Relaxed surfaces of RbAl6Si2F27 (P-6m2)

Miller indices refer to the conventional cell with roughly a = 6.8 Å, c = 13.8 Å. A slab's termination, or an adsorbate's site, needn't be the most stable one. Unless it was free, the lattice is the bulk crystal's, which may come from another functional.

A (10-10) slab (12 Al, 54 F, 2 Rb and 4 Si atoms), relaxed in r2SCAN with the first 24 atoms held:
72
Lattice="6.7887 0 0 0 13.856 0 0 0 27.6584" pbc="T T F"
F 1.213 3.482 11.841
F 5.576 3.482 11.841
F 1.213 10.374 11.841
F 5.576 10.374 11.841
Al 1.692 1.753 12.118
Al 5.096 1.753 12.118
Al 1.692 12.103 12.118
Al 5.096 12.103 12.118
F 2.056 0 12.328
F 4.732 0 12.328
F 0 1.421 12.624
F 0 5.42 12.554
F 0 8.436 12.554
F 0 12.435 12.624
F 2.132 2.09 13.829
F 4.656 2.09 13.829
F 2.132 11.766 13.829
F 4.656 11.766 13.829
F 3.394 0 14.646
Al 3.394 1.753 15.066
Rb 0 6.928 15.06
Al 3.394 12.103 15.066
F 3.394 3.482 15.619
F 3.394 10.374 15.619
F 0.001 2.224 7.651
F 6.788 11.632 7.651
F 0 0 8.813
Al 0 1.742 9.222
Al 0 12.114 9.222
F 0 3.481 9.79
F 0 10.375 9.79
Rb 3.394 6.928 9.881
F 1.333 1.448 10.347
F 5.455 1.448 10.346
F 1.333 12.408 10.346
F 5.456 12.408 10.347
F 1.219 5.418 10.443
F 5.568 5.418 10.443
F 1.22 8.438 10.443
F 5.569 8.438 10.443
Si 0 4.618 11.159
Si 0 9.238 11.159
F 3.394 2.085 11.626
F 3.395 11.771 11.626
F 4.767 1.374 16.151
F 2.022 12.482 16.151
F 4.672 5.351 16.254
F 2.224 5.457 16.282
F 4.564 8.399 16.282
F 2.116 8.505 16.254
F 2.19 1.416 16.363
F 4.599 12.44 16.363
Si 3.421 4.656 17.033
Si 3.367 9.2 17.033
F 0.012 2.069 17.602
F 6.777 11.787 17.602
F 4.696 3.416 17.709
F 2.248 3.51 17.707
F 4.541 10.346 17.707
F 2.093 10.44 17.709
Al 5.108 1.696 17.829
Al 1.681 12.16 17.829
Al 1.745 1.794 18.186
Al 5.044 12.062 18.186
F 5.451 0.028 18.262
F 1.337 13.828 18.262
F 3.51 5.436 18.403
F 3.278 8.42 18.403
F 3.513 1.438 18.532
F 3.276 12.418 18.532
F 1.313 2.105 19.756
F 5.475 11.751 19.756

A (11-20) slab (24 Al, 108 F, 4 Rb and 8 Si atoms), relaxed in r2SCAN with the first 50 atoms held:
144
Lattice="11.7584 0 0 0 13.856 0 0 0 30.1958" pbc="T T F"
F 0.415 0 13.401
F 8.316 1.421 13.401
Al 11.753 1.753 13.401
F 3.417 2.09 13.401
F 11.199 3.482 13.401
Si 9.799 4.63 13.401
F 8.385 5.42 13.401
Rb 5.879 6.928 13.401
F 8.385 8.436 13.401
Si 9.799 9.226 13.401
F 11.199 10.374 13.401
F 3.417 11.766 13.401
Al 11.753 12.103 13.401
F 8.316 12.435 13.401
F 9.098 3.482 14.614
F 10.505 5.42 14.625
F 10.505 8.436 14.625
F 9.098 10.374 14.614
F 2.732 0 14.739
F 10.54 1.421 14.685
F 1.231 2.09 14.663
F 1.231 11.766 14.663
F 10.54 12.435 14.685
Al 2.942 1.753 15.103
Al 8.822 1.753 15.093
Al 2.942 12.103 15.103
Al 8.822 12.103 15.093
F 8.611 0 15.457
F 4.661 1.421 15.511
F 7.11 2.09 15.533
F 7.11 11.766 15.533
F 4.661 12.435 15.511
F 3.219 3.482 15.582
F 4.626 5.42 15.571
F 4.626 8.436 15.571
F 3.219 10.374 15.582
F 6.294 0 16.795
F 2.437 1.421 16.795
Al 5.874 1.753 16.795
F 9.296 2.09 16.795
F 5.32 3.482 16.795
Si 3.919 4.63 16.795
F 2.506 5.42 16.795
Rb 0 6.928 16.795
F 2.506 8.436 16.795
Si 3.919 9.226 16.795
F 5.32 10.374 16.795
F 9.296 11.766 16.795
Al 5.874 12.103 16.795
F 2.437 12.435 16.795
F 2.655 2.576 6.959
F 2.198 11.519 7.332
F 3.03 0.306 7.895
Al 3.319 2.079 8.373
Al 2.946 12.524 8.36
F 5.042 1.764 8.651
F 6.94 11.591 8.702
F 4.578 12.234 8.697
F 3.533 3.756 8.987
F 4.972 5.643 9.249
F 6.307 0.058 9.9
F 2.444 1.667 9.87
Al 6.006 12.132 9.947
F 2.307 12.524 9.95
F 7.919 2.134 9.971
F 3.202 8.387 10.102
F 9.354 11.745 10.079
Al 6.084 1.81 10.246
F 5.255 10.233 10.187
F 5.556 3.541 10.282
Si 4.165 4.751 10.293
F 2.766 5.594 10.31
Rb 0.398 7.004 10.572
F 5.473 7.984 10.791
Si 4.343 9.106 10.931
F 4.543 1.36 11.1
F 3.114 10.468 11.101
F 4.623 12.452 11.168
F 8.585 0.048 11.299
F 3.301 3.523 11.336
F 7.064 11.816 11.327
Al 8.857 12.1 11.629
Al 2.929 1.809 11.686
Al 8.61 1.764 11.712
F 4.766 5.332 11.673
Al 2.933 12.154 11.699
F 6.747 1.902 11.872
F 2.688 0.045 11.987
F 10.464 1.516 12.053
F 1.219 2.109 12.108
F 9.026 3.488 12.128
F 1.241 11.791 12.132
F 10.511 5.399 12.164
F 10.535 8.404 12.201
F 9.119 10.347 12.227
F 10.547 12.482 12.171
F 4.281 9.067 12.521
F 10.161 4.791 17.677
F 4.667 1.373 18.024
F 3.24 3.509 17.968
F 4.656 5.452 17.995
F 4.632 8.457 18.032
F 7.12 2.065 18.064
F 3.147 10.367 18.068
F 7.098 11.748 18.087
F 4.584 12.34 18.143
F 8.568 13.812 18.209
F 0.868 11.952 18.325
Al 8.813 1.702 18.497
F 10.64 8.522 18.524
Al 8.809 12.047 18.51
Al 2.73 12.092 18.484
Al 2.978 1.756 18.567
F 1.185 2.038 18.869
F 9.178 10.333 18.859
F 2.706 13.807 18.897
F 10.503 1.403 19.028
F 8.994 3.389 19.095
F 10.422 12.494 19.096
Si 10.224 4.751 19.267
F 11.355 5.872 19.407
Rb 6.267 6.853 19.638
F 8.639 8.262 19.887
Si 10.04 9.104 19.904
F 11.432 10.313 19.915
F 11.136 3.622 20.009
Al 0.205 12.043 19.951
F 3.476 2.11 20.117
F 9.084 5.469 20.097
F 8.186 1.332 20.246
Al 0.127 1.722 20.25
F 2.04 11.72 20.226
F 8.323 12.191 20.326
F 0.427 13.795 20.297
F 10.845 8.212 20.948
F 9.408 10.101 21.209
F 10.458 1.621 21.5
F 1.062 2.262 21.494
F 10.92 12.091 21.546
Al 8.826 1.333 21.836
Al 9.197 11.778 21.823
F 8.907 13.55 22.302
F 8.077 2.338 22.864
F 8.53 11.281 23.237

A (11-21) slab (24 Al, 108 F, 4 Rb and 8 Si atoms), relaxed in r2SCAN with the first 54 atoms held:
144
Lattice="11.7584 0 0 5.8792 14.2657 0 0 0 28.9869" pbc="T T F"
F 10.54 10.964 12.156
Si 3.919 2.882 12.349
F 2.506 3.649 12.536
F 14.978 8.75 12.537
Al 8.822 10.545 12.473
Al 14.701 10.543 12.483
F 14.491 12.332 12.546
F 7.11 10.113 12.821
F 10.54 13.725 12.832
Rb 11.758 5.114 12.895
F 7.11 0.114 12.97
F 4.661 10.768 12.958
F 8.611 12.161 13.244
F 3.219 1.478 13.254
F 14.264 6.579 13.254
Al 14.701 13.948 13.317
Al 8.822 13.95 13.308
Si 3.919 7.345 13.442
F 16.419 13.529 13.635
F 4.626 3.357 13.725
F 5.32 8.461 13.715
F 7.11 14.173 13.815
F 9.296 9.813 14.046
Al 5.874 10.14 14.127
F 9.098 1.247 14.194
F 14.195 10.462 14.206
F 4.626 6.288 14.443
F 6.294 11.843 14.544
F 10.505 3.132 14.644
F 14.978 8.172 14.894
F 14.195 13.223 14.882
Al 5.874 13.545 14.961
F 9.296 13.873 15.041
F 7.11 9.513 15.272
F 11.199 0.959 15.372
F 10.505 6.062 15.362
F 4.661 10.157 15.453
Si 9.799 2.074 15.645
F 8.385 2.841 15.833
F 9.098 7.942 15.834
Al 8.822 9.735 15.78
Al 14.701 9.738 15.77
F 8.611 11.524 15.843
F 12.99 9.305 16.118
F 16.419 12.918 16.129
Rb 5.879 4.306 16.192
F 10.54 9.96 16.255
F 7.11 13.572 16.267
F 14.491 11.353 16.541
F 9.098 0.67 16.55
F 8.385 5.771 16.551
Al 8.822 13.14 16.614
Al 14.701 13.143 16.604
Si 9.799 6.538 16.739
F 0.204 0.475 7.157
F 7.936 11.077 7.868
F 9.265 3.831 7.961
F 15.634 11.683 8.003
F 8.659 0.917 8.42
F 3.369 1.271 8.484
Al 11.648 0.985 8.658
F 14.787 9.286 8.748
F 11.079 2.584 8.849
F 10.478 7.509 8.942
Al 14.704 10.913 9.127
Al 8.803 11.329 9.231
F 8.57 13.105 9.271
F 9.126 9.475 9.376
Si 9.525 3.675 9.491
F 12.931 10.888 9.455
F 10.519 11.524 9.593
F 10.614 0.049 9.67
Rb 5.87 5.991 9.721
F 1.215 0.95 9.76
F 14.411 12.79 9.842
Al 8.8 0.222 9.934
Al 2.995 0.514 9.917
F 8.216 4.438 10.03
F 8.355 7.327 10.14
F 10.651 4.53 10.191
Si 9.788 8.099 10.25
F 4.679 0.036 10.343
F 9.273 2.352 10.381
F 7.139 0.648 10.511
F 11.209 9.223 10.504
F 15.277 10.659 10.809
Al 11.754 10.92 10.787
F 3.265 2.074 10.946
F 8.231 11.231 10.908
F 10.473 7.1 11.35
F 12.151 12.613 11.253
F 4.648 3.98 11.399
Al 5.875 0.075 11.635
F 8.352 14.051 11.582
F 9.284 0.305 11.719
F 9.082 8.967 11.704
F 13.011 10.316 11.954
F 5.348 1.766 12.096
F 4.637 6.863 12.082
F 10.503 2.545 17.029
F 11.233 7.654 17.039
F 10.504 12.693 17.042
F 13.009 13.36 17.185
F 3.197 0.469 17.438
F 15.227 9.077 17.369
Al 11.748 9.344 17.443
F 8.334 9.637 17.527
F 10.519 5.464 17.734
F 4.528 2.397 17.811
F 12.178 11.066 17.933
F 9.107 7.35 18.161
F 8.227 12.481 18.218
Al 11.744 12.785 18.326
F 15.222 13.028 18.351
F 5.31 0.243 18.607
F 13.107 8.747 18.594
F 10.56 9.347 18.774
Si 3.872 1.326 18.855
F 2.435 2.097 19.026
Al 14.743 9.36 19.024
Al 8.817 8.902 19.127
Rb 11.675 3.377 19.208
F 6.267 4.222 19.233
F 6.886 8.447 19.254
F 4.766 9.884 19.375
F 10.55 12.184 19.573
F 12.934 13.018 19.678
F 3.709 7.903 19.787
F 8.553 10.575 19.813
F 14.193 10.722 19.772
F 9.133 14.228 19.771
F 8.788 0.876 19.877
F 3.831 4.758 19.913
Al 8.815 12.35 19.869
Al 14.602 13.49 19.924
F 4.578 1.958 20.173
Al 5.443 8.476 20.176
Si 5.33 4.827 20.313
F 5.684 6.402 20.278
F 9.042 8.149 20.596
F 15.371 12.806 21.189
F 7.998 12.581 21.272
F 5.619 4.33 21.744
F 5.529 8.62 21.792
